Relaxed structures from a DFT study of the reaction H* + H* → H2(g) (recombinative desorption) at two neighbouring top atoms (Ga-H and Ga-H) on H-covered GaN(0001), strained by +1.5% in its plane

They can include metastable forms and reference structures, such as a clean host or a free molecule. Learned potentials proposed many of the starting structures, and made any amorphous part.

A slab (B3F9Ga48H18N48), relaxed in r2SCAN+rVV10 with the first 45 atoms held:
126
Lattice="11.1702 0 0 -5.5851 9.6737 0 0 0 25" pbc="T T F"
F 3.146 1.156 6
F 8.596 2.146 6
F -0.572 3.147 6
F -2.439 4.38 6
F 3.011 5.371 6
F 5.013 6.372 6
F 3.146 7.605 6
F -2.574 8.595 6
F -0.572 9.596 6
B 3.723 0 6.457
B -1.862 3.225 6.457
B 3.723 6.449 6.457
H 9.309 0 6.987
H 0.931 1.612 6.987
H 6.516 1.612 6.987
H 3.723 3.225 6.987
H 0.931 4.837 6.987
H 6.516 4.837 6.987
H -1.862 6.449 6.987
H -4.654 8.061 6.987
H 0.931 8.061 6.987
N 3.723 0 7.997
N 9.309 0 7.997
N 0.931 1.612 7.997
N 6.516 1.612 7.997
N -1.862 3.225 7.997
N 3.723 3.225 7.997
N 0.931 4.837 7.997
N 6.516 4.837 7.997
N -1.862 6.449 7.997
N 3.723 6.449 7.997
N -4.654 8.061 7.997
N 0.931 8.061 7.997
Ga 1.862 0 8.628
Ga 7.447 0 8.628
Ga -0.931 1.612 8.628
Ga 4.654 1.612 8.628
Ga 1.862 3.225 8.628
Ga 7.447 3.225 8.628
Ga -0.931 4.837 8.628
Ga 4.654 4.837 8.628
Ga -3.723 6.449 8.628
Ga 1.862 6.449 8.628
Ga -0.931 8.061 8.628
Ga 4.654 8.061 8.628
N 1.857 0 10.574
N 7.447 0 10.56
N -0.928 1.608 10.574
N 4.656 1.617 10.574
N 1.862 3.225 10.56
N 7.442 3.224 10.574
N -0.929 4.841 10.574
N 4.657 4.833 10.574
N -3.723 6.449 10.56
N 1.857 6.449 10.574
N -0.928 8.057 10.574
N 4.656 8.066 10.574
Ga 3.724 0 11.2
Ga 9.308 0 11.203
Ga 0.931 1.613 11.203
Ga 6.516 1.612 11.203
Ga -1.862 3.225 11.2
Ga 3.723 3.225 11.203
Ga 0.931 4.836 11.203
Ga 6.516 4.837 11.203
Ga -1.862 6.449 11.203
Ga 3.723 6.449 11.2
Ga -4.654 8.061 11.203
Ga 0.931 8.062 11.203
N 9.303 0 13.139
N 0.934 1.617 13.139
N 6.518 1.608 13.139
N 3.718 3.225 13.139
N 0.933 4.832 13.139
N 6.519 4.841 13.139
N -1.867 6.449 13.139
N -4.652 8.057 13.139
N 0.933 8.066 13.139
N 3.723 0 13.165
N -1.862 3.225 13.165
N 3.724 6.449 13.165
Ga 1.833 0 13.765
Ga 7.447 0 13.813
Ga -0.916 1.588 13.765
Ga 4.668 1.637 13.765
Ga 1.862 3.225 13.813
Ga 7.418 3.224 13.765
Ga 4.669 4.812 13.765
Ga -0.917 4.862 13.765
Ga -3.723 6.449 13.813
Ga 1.833 6.449 13.765
Ga -0.917 8.037 13.765
Ga 4.668 8.086 13.765
N 1.845 0 15.723
N 7.447 0 15.723
N -0.922 1.598 15.723
N 4.663 1.627 15.723
N 1.862 3.224 15.723
N 7.43 3.225 15.723
N 4.663 4.822 15.723
N -0.922 4.851 15.723
N -3.723 6.449 15.723
N 1.845 6.449 15.723
N -0.922 8.047 15.723
N 4.663 8.076 15.723
Ga 3.723 0 15.981
Ga -1.862 3.225 15.98
Ga 3.723 6.449 15.98
Ga 9.283 0 16.461
Ga 0.944 1.635 16.461
Ga 6.529 1.59 16.461
Ga 3.697 3.225 16.461
Ga 0.944 4.814 16.461
Ga 6.529 4.859 16.461
Ga -1.887 6.449 16.461
Ga -4.641 8.039 16.461
Ga 0.944 8.084 16.461
H 9.318 0 18.008
H 0.926 1.604 18.008
H 6.511 1.621 18.008
H 3.733 3.225 18.008
H 0.926 4.845 18.008
H 6.511 4.829 18.008
H -1.852 6.449 18.008
H -4.659 8.07 18.008
H 0.926 8.053 18.008

A slab (B3F9Ga48H16N48), relaxed in r2SCAN+rVV10 with the first 45 atoms held:
124
Lattice="11.1702 0 0 -5.5851 9.6737 0 0 0 25" pbc="T T F"
F 3.146 1.156 6
F 8.596 2.146 6
F -0.572 3.147 6
F -2.439 4.38 6
F 3.011 5.371 6
F 5.013 6.372 6
F 3.146 7.605 6
F -2.574 8.595 6
F -0.572 9.596 6
B 3.723 0 6.457
B -1.862 3.225 6.457
B 3.723 6.449 6.457
H 9.309 0 6.987
H 0.931 1.612 6.987
H 6.516 1.612 6.987
H 3.723 3.225 6.987
H 0.931 4.837 6.987
H 6.516 4.837 6.987
H -1.862 6.449 6.987
H -4.654 8.061 6.987
H 0.931 8.061 6.987
N 3.723 0 7.997
N 9.309 0 7.997
N 0.931 1.612 7.997
N 6.516 1.612 7.997
N -1.862 3.225 7.997
N 3.723 3.225 7.997
N 0.931 4.837 7.997
N 6.516 4.837 7.997
N -1.862 6.449 7.997
N 3.723 6.449 7.997
N -4.654 8.061 7.997
N 0.931 8.061 7.997
Ga 1.862 0 8.628
Ga 7.447 0 8.628
Ga -0.931 1.612 8.628
Ga 4.654 1.612 8.628
Ga 1.862 3.225 8.628
Ga 7.447 3.225 8.628
Ga -0.931 4.837 8.628
Ga 4.654 4.837 8.628
Ga -3.723 6.449 8.628
Ga 1.862 6.449 8.628
Ga -0.931 8.061 8.628
Ga 4.654 8.061 8.628
N 7.451 0.001 10.562
N 4.66 1.615 10.573
N 10.24 1.607 10.574
N 1.861 3.227 10.561
N 7.444 3.226 10.578
N -0.938 4.841 10.571
N 4.659 4.834 10.574
N 7.444 6.446 10.562
N 1.862 6.457 10.571
N -0.927 8.055 10.573
N 4.654 8.065 10.578
N -3.729 9.67 10.573
Ga 9.311 0.001 11.214
Ga 0.928 1.608 11.196
Ga 6.521 1.612 11.204
Ga -1.86 3.221 11.207
Ga 3.728 3.225 11.196
Ga 6.514 4.835 11.214
Ga 0.923 4.85 11.182
Ga 3.726 6.446 11.207
Ga -1.867 6.451 11.205
Ga 0.932 8.066 11.205
Ga 6.513 8.057 11.204
Ga -1.86 9.671 11.195
N 0.936 1.611 13.132
N 6.527 1.609 13.14
N 3.721 3.22 13.133
N 0.915 4.864 13.106
N -1.876 6.454 13.143
N 0.934 8.076 13.143
N 6.514 8.05 13.14
N 9.314 0.003 13.158
N -1.853 3.216 13.179
N 6.511 4.834 13.158
N 3.726 6.437 13.179
N -1.859 9.67 13.157
Ga 1.844 3.253 13.736
Ga 7.453 0.004 13.822
Ga -0.896 1.585 13.798
Ga 4.672 1.627 13.754
Ga 7.426 3.22 13.777
Ga 4.661 4.794 13.796
Ga -0.923 4.867 13.761
Ga 7.44 6.446 13.822
Ga 1.831 6.457 13.761
Ga -0.918 8.039 13.772
Ga 4.669 8.078 13.777
Ga -3.745 9.666 13.755
N 1.816 3.303 15.631
N 7.465 0.007 15.735
N 4.678 1.606 15.715
N 7.449 3.218 15.736
N -0.937 4.864 15.718
N 7.432 6.437 15.735
N 1.842 6.469 15.717
N -0.919 8.041 15.732
N 4.659 8.056 15.735
N -3.73 9.648 15.714
N -0.867 1.596 15.794
N 4.637 4.773 15.793
Ga -1.838 3.22 16
Ga 3.715 6.428 15.999
Ga -1.857 9.664 16.018
Ga 3.598 3.123 16.443
Ga 0.922 4.853 16.439
Ga 6.543 1.591 16.467
Ga 1.085 1.669 16.464
Ga 6.53 4.838 16.484
Ga -1.897 6.449 16.465
Ga 6.521 8.028 16.466
Ga 0.949 8.093 16.466
Ga 3.716 9.663 16.484
H 6.504 1.626 18.015
H 6.539 4.811 18.033
H 0.907 4.881 17.986
H -1.863 6.448 18.013
H -4.661 8.075 18.014
H 0.933 8.062 18.013
H 3.732 9.638 18.033

A slab (B3F9Ga48H16N48), relaxed in r2SCAN+rVV10 with the first 45 atoms held:
124
Lattice="11.1702 0 0 -5.5851 9.6737 0 0 0 25" pbc="T T F"
F 3.146 1.156 6
F 8.596 2.146 6
F -0.572 3.147 6
F -2.439 4.38 6
F 3.011 5.371 6
F 5.013 6.372 6
F 3.146 7.605 6
F -2.574 8.595 6
F -0.572 9.596 6
B 3.723 0 6.457
B -1.862 3.225 6.457
B 3.723 6.449 6.457
H 9.309 0 6.987
H 0.931 1.612 6.987
H 6.516 1.612 6.987
H 3.723 3.225 6.987
H 0.931 4.837 6.987
H 6.516 4.837 6.987
H -1.862 6.449 6.987
H -4.654 8.061 6.987
H 0.931 8.061 6.987
N 3.723 0 7.997
N 9.309 0 7.997
N 0.931 1.612 7.997
N 6.516 1.612 7.997
N -1.862 3.225 7.997
N 3.723 3.225 7.997
N 0.931 4.837 7.997
N 6.516 4.837 7.997
N -1.862 6.449 7.997
N 3.723 6.449 7.997
N -4.654 8.061 7.997
N 0.931 8.061 7.997
Ga 1.862 0 8.628
Ga 7.447 0 8.628
Ga -0.931 1.612 8.628
Ga 4.654 1.612 8.628
Ga 1.862 3.225 8.628
Ga 7.447 3.225 8.628
Ga -0.931 4.837 8.628
Ga 4.654 4.837 8.628
Ga -3.723 6.449 8.628
Ga 1.862 6.449 8.628
Ga -0.931 8.061 8.628
Ga 4.654 8.061 8.628
N 7.448 0 10.56
N -0.929 1.608 10.574
N 4.657 1.616 10.574
N 1.862 3.225 10.561
N 7.443 3.225 10.574
N -0.931 4.841 10.573
N 4.657 4.833 10.574
N -3.724 6.448 10.56
N 1.858 6.451 10.573
N -0.928 8.057 10.573
N 4.656 8.065 10.574
N -3.729 9.673 10.574
Ga 3.724 -0.001 11.198
Ga 9.308 0 11.205
Ga 0.93 1.612 11.203
Ga 6.518 1.612 11.203
Ga -1.861 3.224 11.201
Ga 3.724 3.225 11.202
Ga 0.929 4.84 11.197
Ga 6.517 4.837 11.205
Ga -1.863 6.45 11.204
Ga 3.724 6.449 11.201
Ga 0.931 8.063 11.204
Ga 6.515 8.059 11.203
N 9.305 -0.001 13.143
N 0.934 1.615 13.141
N 6.522 1.608 13.139
N 3.72 3.223 13.141
N 0.928 4.841 13.131
N 6.518 4.839 13.143
N -1.869 6.451 13.14
N 0.933 8.069 13.14
N 6.516 8.054 13.139
N -1.859 3.224 13.168
N 3.723 6.446 13.168
N -1.861 9.673 13.162
Ga 7.448 0.001 13.816
Ga -0.915 1.586 13.772
Ga 4.671 1.633 13.762
Ga 1.856 3.234 13.794
Ga 7.421 3.224 13.769
Ga 4.669 4.81 13.772
Ga -0.919 4.864 13.765
Ga 7.445 6.448 13.816
Ga 1.832 6.452 13.765
Ga -0.917 8.037 13.768
Ga 4.668 8.084 13.768
Ga -3.749 9.669 13.762
N 7.451 0 15.727
N 4.674 1.613 15.725
N 10.247 1.594 15.741
N 7.434 3.224 15.727
N 1.845 3.253 15.708
N 4.666 4.821 15.741
N -0.928 4.856 15.723
N 7.445 6.446 15.727
N 1.844 6.456 15.723
N -0.92 8.042 15.727
N 4.661 8.072 15.726
N -3.734 9.657 15.725
Ga -1.857 3.226 15.988
Ga 3.72 6.446 15.988
Ga -1.859 9.668 15.995
Ga 0.97 1.638 16.47
Ga 6.538 1.59 16.465
Ga 3.68 3.203 16.468
Ga 0.934 4.831 16.462
Ga 6.534 4.855 16.469
Ga -1.89 6.45 16.463
Ga 6.524 8.031 16.465
Ga 0.944 8.086 16.463
Ga 3.699 9.667 16.469
H 6.526 1.62 18.013
H 6.53 4.825 18.017
H 0.907 4.878 18.009
H -1.856 6.45 18.011
H 0.927 8.057 18.011
H 6.504 8.055 18.013
H 3.726 9.656 18.017
